Relaxed structures: Fm-3m Yb(100) on Pnma CuSbS2(100)

4 cells of Yb(100) on 1 of CuSbS2(100), with [011] along [010]; the film is strained by −0.4% and −4.7% in the plane and +3.5% along its normal. The learned potential PET-MAD placed the film on the substrate, for up to three pairs of terminations. DFT then relaxed up to 6 Å on each side of the interface, with the rest of the substrate held and the rest of the film rigid, and the same atoms of each slab alone.

The slab of Pnma CuSbS2(100) alone (16 Cu, 32 S and 16 Sb atoms), relaxed in r2SCAN+rVV10:
64
Lattice="3.7688 0 0 0 14.4152 0 0 0 36" pbc="T T F"
S 0.947 9.99 6.571
Sb 0.885 0.814 6.867
S 2.824 13.339 6.958
Sb 2.831 8.406 7.217
Cu 0.939 11.959 7.628
S 2.805 2.137 8.197
Cu 2.83 4.335 8.238
S 0.944 5.571 8.219
S 2.829 8.681 9.651
S 0.938 11.871 9.87
Sb 2.82 13.535 10.354
Cu 2.828 2.494 10.47
Cu 0.946 9.677 10.495
Sb 0.939 6.265 10.556
S 0.943 1.429 11.253
S 2.825 4.629 11.258
S 0.942 9.778 12.76
S 2.827 13.014 12.754
Sb 2.827 8.124 13.372
Cu 2.827 4.723 13.517
Cu 0.942 11.931 13.508
Sb 0.942 0.916 13.653
S 2.827 2.571 14.265
S 0.942 5.807 14.271
S 2.827 8.608 15.775
S 0.942 11.845 15.781
Sb 2.827 13.499 16.393
Cu 2.827 2.484 16.538
Cu 0.942 9.692 16.529
Sb 0.942 6.291 16.674
S 0.942 1.401 17.292
S 2.827 4.637 17.286
S 0.942 9.778 18.803
S 2.827 13.014 18.797
Sb 2.827 8.124 19.414
Cu 2.827 4.723 19.559
Cu 0.942 11.931 19.551
Sb 0.942 0.916 19.695
S 2.827 2.571 20.307
S 0.942 5.807 20.313
S 2.827 8.608 21.818
S 0.942 11.845 21.824
Sb 2.827 13.499 22.436
Cu 2.827 2.484 22.581
Cu 0.942 9.692 22.572
Sb 0.942 6.291 22.717
S 0.942 1.401 23.334
S 2.827 4.637 23.328
S 0.899 9.753 24.833
S 2.794 12.988 24.834
Cu 2.875 4.714 25.596
Sb 2.742 8.109 25.558
Cu 0.907 11.888 25.567
Sb 0.967 0.896 25.739
S 2.867 2.547 26.286
S 0.988 5.746 26.435
Cu 0.829 10.094 27.833
S 2.709 8.842 27.876
S 0.527 12.27 27.851
Cu 3.131 2.2 28.533
Sb 1.106 5.941 28.876
S 1.254 1.167 29.323
S 3.012 4.341 29.445
Sb 2.132 13.361 29.355

The strained slab of Fm-3m Yb(100) alone (20 Yb atoms), relaxed in r2SCAN+rVV10:
20
Lattice="3.7688 0 0 0 14.4152 0 0 0 25.6" pbc="T T F"
Yb 2.589 7.857 7.304
Yb 2.645 11.581 7.304
Yb 0.711 0.56 7.861
Yb 0.697 4.463 7.862
Yb 0.731 9.719 9.921
Yb 2.579 2.512 10.396
Yb 2.579 6.261 10.438
Yb 2.572 13.177 10.437
Yb 0.684 0.71 13.067
Yb 0.684 4.314 13.067
Yb 0.684 7.918 13.067
Yb 0.684 11.522 13.067
Yb 2.566 2.509 15.985
Yb 2.566 6.113 15.985
Yb 2.566 9.716 15.985
Yb 2.566 13.32 15.985
Yb 0.682 0.704 18.861
Yb 0.682 4.307 18.861
Yb 0.682 7.911 18.861
Yb 0.682 11.515 18.861
